Relaxed point defects in Al7O9N (C2/m)

Each is one defect in a periodic cell, named by the atoms that it adds and removes. Nearby atoms may have rearranged, and its site needn't be the most stable one. Unless it was free, the lattice is the bulk crystal's, which may come from another functional.

One interstitial He atom (Al42HeN6O54), relaxed in r2SCAN with the lattice free:
103
Lattice="5.9098 4.4129 -0.0112 -5.9098 4.4129 0.0112 -1.3807 0 19.273" pbc="T T T"
O -1.911 2.943 0.395
O 4.007 4.416 0.387
O -1.911 5.889 0.395
Al -3.84 2.945 0.912
Al 2.07 4.416 0.888
Al -3.84 5.887 0.912
O 0.241 4.416 1.343
O 0.258 1.474 1.413
O 0.258 7.357 1.413
Al -0.648 2.946 1.715
Al 5.265 4.416 1.72
Al -0.648 5.886 1.715
O 2.401 2.944 1.986
O -3.51 4.416 2.002
O 2.401 5.888 1.986
Al 3.346 2.94 3.43
Al -2.565 4.416 3.441
He 1.068 4.416 3.439
N 4.474 4.416 3.442
Al 3.346 5.892 3.43
N -1.424 2.949 3.453
N -1.424 5.883 3.453
O 2.402 2.943 4.876
O -3.511 4.416 4.882
O 2.402 5.888 4.876
Al -0.666 2.946 5.203
Al 5.247 4.416 5.177
Al -0.666 5.886 5.203
O 0.259 1.474 5.471
O 0.244 4.416 5.537
O 0.259 7.358 5.471
Al -3.827 2.945 5.964
Al 2.085 4.416 5.966
Al -3.827 5.887 5.964
O -1.939 2.944 6.527
O 3.978 4.416 6.512
O -1.939 5.888 6.527
O 1.954 2.946 7.302
O -3.959 4.416 7.308
O 1.954 5.886 7.302
Al -2.088 1.475 7.876
Al -2.089 4.416 7.879
Al -2.088 7.357 7.876
O -0.249 1.475 8.209
O -0.254 4.416 8.226
O -0.249 7.357 8.209
Al 0.656 2.946 8.539
Al -5.255 4.416 8.547
Al 0.656 5.886 8.539
O -2.394 2.945 9.019
O 3.52 4.416 9.006
O -2.394 5.887 9.019
O 1.038 2.944 10.247
O 1.038 5.888 10.247
O -4.874 4.416 10.256
Al -2.01 2.945 10.726
Al 3.9 4.416 10.714
Al -2.01 5.887 10.726
O -1.105 1.474 11.052
O -1.105 4.416 11.054
O -1.105 7.358 11.052
Al 0.734 1.474 11.388
Al 0.734 4.416 11.388
Al 0.734 7.358 11.388
O -3.307 2.946 11.962
O 2.603 4.416 11.951
O -3.307 5.886 11.962
O 0.581 2.945 12.739
O -5.33 4.416 12.75
O 0.581 5.887 12.739
Al 2.474 2.945 13.295
Al -3.435 4.416 13.307
Al 2.474 5.887 13.295
O -1.613 1.474 13.785
O -1.612 4.416 13.785
O -1.613 7.358 13.785
Al -0.693 2.945 14.067
Al -6.603 4.416 14.078
Al -0.693 5.887 14.067
O -3.746 2.945 14.385
O 2.165 4.416 14.374
O -3.746 5.887 14.385
Al -4.696 2.945 15.82
N 0.083 2.945 15.796
N -5.829 4.416 15.809
Al 1.215 4.416 15.809
Al -4.696 5.887 15.82
N 0.083 5.887 15.796
O 2.162 4.416 17.245
O -3.751 2.945 17.256
O -3.751 5.887 17.256
Al -0.712 2.945 17.513
Al -6.622 4.416 17.528
Al -0.712 5.886 17.513
O -1.614 1.475 17.832
O -1.618 4.416 17.816
O -1.614 7.357 17.832
Al 2.485 2.945 18.329
Al -3.424 4.416 18.339
Al 2.485 5.887 18.329
O 0.55 2.945 18.841
O 0.55 5.886 18.841
O -5.363 4.416 18.858
